Relaxed structures: P6222 TaGe2(0001) on Fm-3m Ni(111)

1 cell of TaGe2(0001) on 4 of Ni(111), with [2-1-10] along [10-1]; the film is strained by −0.9% and −0.9% in the plane and +0.5% along its normal. The learned potential PET-MAD placed the film on the substrate, for up to three pairs of terminations. DFT then relaxed up to 6 Å on each side of the interface, with the rest of the substrate held and the rest of the film rigid, and the same atoms of each slab alone.

The interface (12 Ge, 24 Ni and 6 Ta atoms), relaxed in r2SCAN+rVV10:
42
Lattice="4.9059 0 0 -2.4529 4.2486 0 0 0 38.4" pbc="T T F"
Ni 1.226 0.708 7.45
Ni 3.679 0.708 7.45
Ni 0 2.832 7.45
Ni 2.453 2.832 7.45
Ni 0 1.416 9.453
Ni 2.453 1.416 9.453
Ni -1.227 3.541 9.453
Ni 1.226 3.541 9.453
Ni 0 0 11.456
Ni 2.453 0 11.456
Ni -1.227 2.124 11.456
Ni 1.226 2.124 11.456
Ni 1.221 0.71 13.448
Ni 3.675 0.707 13.451
Ni -0.002 2.836 13.459
Ni 2.446 2.835 13.453
Ni -0.006 1.414 15.435
Ni 2.44 1.412 15.426
Ni -1.236 3.547 15.435
Ni 1.218 3.542 15.469
Ni 3.661 2.126 17.386
Ni 4.887 0.001 17.485
Ni 1.218 2.131 17.472
Ni -0.006 4.245 17.486
Ge 1.244 0.712 19.467
Ge -1.201 2.11 19.651
Ta 1.228 3.517 19.709
Ge 0.012 0.017 21.887
Ta 2.432 1.382 21.881
Ge 0.002 2.772 21.909
Ge 3.695 0.679 24.137
Ge 1.198 2.079 24.155
Ta -1.239 3.506 24.154
Ge 1.194 0.682 26.41
Ge 3.693 2.08 26.406
Ta 1.219 3.506 26.404
Ge 4.867 0.002 28.648
Ta 2.444 1.379 28.642
Ge 0.023 2.757 28.645
Ta -1.227 3.512 30.742
Ge 3.662 0.672 30.998
Ge 1.229 2.118 31

The strained slab of P6222 TaGe2(0001) alone (12 Ge and 6 Ta atoms), relaxed in r2SCAN+rVV10:
18
Lattice="4.9059 0 0 -2.4529 4.2486 0 0 0 25.6" pbc="T T F"
Ge 1.34 0.732 6.93
Ge 3.538 2.015 6.933
Ta 1.21 3.496 7.304
Ge 0.032 0.015 9.365
Ta 2.435 1.374 9.449
Ge -0.065 2.732 9.367
Ge 3.697 0.657 11.65
Ge 1.174 2.088 11.651
Ta -1.245 3.497 11.678
Ge 1.185 0.673 13.934
Ge 3.684 2.071 13.93
Ta 1.21 3.497 13.928
Ta 2.434 1.37 16.166
Ge 0.014 2.748 16.169
Ge 2.405 4.241 16.172
Ta -1.237 3.502 18.266
Ge 3.653 0.662 18.522
Ge 1.22 2.108 18.524
